Computed properties of CsRb3Cd2Sn2Te8 (P222)

This crystal was modelled from Rb2CdSnTe4 (I-42m; itself a constructed crystal) by replacing 25% of the Rb by Cs in an ordered pattern.

How was it computed?
The geometry is from HSE06 (VASP, 450 eV cutoff) under symmetry constraints. Values from r2SCAN (VASP) and the machine-learned potential PET-MAD-S 1.6+D3(BJ) follow a separate relaxation.

Computing times, on virtual CPUs of a shared Intel Xeon server
Method | k-points | One run
HSE06 (VASP) | 2×2×2 | 8.5 min on 16 CPUs
r2SCAN (VASP) | 4×3×3 | 3.8 min on 8 CPUs
LC-ωPBE (VASP) | 2×2×2 | 6.9 min on 16 CPUs
PET-MAD-S 1.6+D3(BJ) | n/a | under 1 s on 1 CPU
One run is the wall time to compute the 16-atom cell from scratch, at fixed geometry with those k-points, plus any analysis of its bands, orbitals and charges, which differs between methods. Semilocal runs correct the energies, forces and stresses of HSE06 (VASP) for a coarse k-mesh, and a single run's time leaves them out.

Spin-orbit coupling is left out of the properties listed below, though the crystal holds Te. The HSE06 k-mesh is coarse, which can put its gap about 0.05 eV off.

Where are the atoms?
data_CsRb3Cd2Sn2Te8
_symmetry_space_group_name_H-M 'P222'
_symmetry_Int_Tables_number 16
_cell_length_a 7.516
_cell_length_b 9.049
_cell_length_c 9.081
_cell_angle_alpha 90
_cell_angle_beta 90
_cell_angle_gamma 90
loop_
_atom_site_label
_atom_site_fract_x
_atom_site_fract_y
_atom_site_fract_z
Cs1 0 0.5 0
Rb1 0.5 0 0.5
Rb2 0 0 0.5
Rb3 0.5 0.5 0
Cd1 0 0 0
Cd2 0.5 0.5 0.5
Sn1 0.5 0 0
Sn2 0 0.5 0.5
Te1 0.7362 0.1639 0.1668
Te2 0.2383 0.3321 0.3377

What does the calculation predict?
Property | HSE06 | r2SCAN | PET-MAD-S 1.6+D3(BJ)
Band gap (eV) | 1.70 | 1.18 | n/a
Formation energy (eV/atom) | −0.761 | −0.807 | −0.831
Volume per atom (Å³) | 38.60 | 38.24 | 36.59
Bulk modulus (GPa) | n/a | n/a | 20

In HSE06 the gap is direct in this ordered cell; the valence edge is mainly Te p; the conduction edge is mainly Te p and Sn s. LC-ωPBE typically makes a semiconductor's gap 4.5 eV too wide. The hybrid LC-ωPBE in the program VASP disagrees on the band gap, giving 6.05 eV. PBEsol in the program GPAW disagrees on the band gap, giving 0.73 eV.

What is known of its stability?
At 0 K, PET-MAD-S 1.6+D3(BJ) finds no imaginary vibration at the zone centre.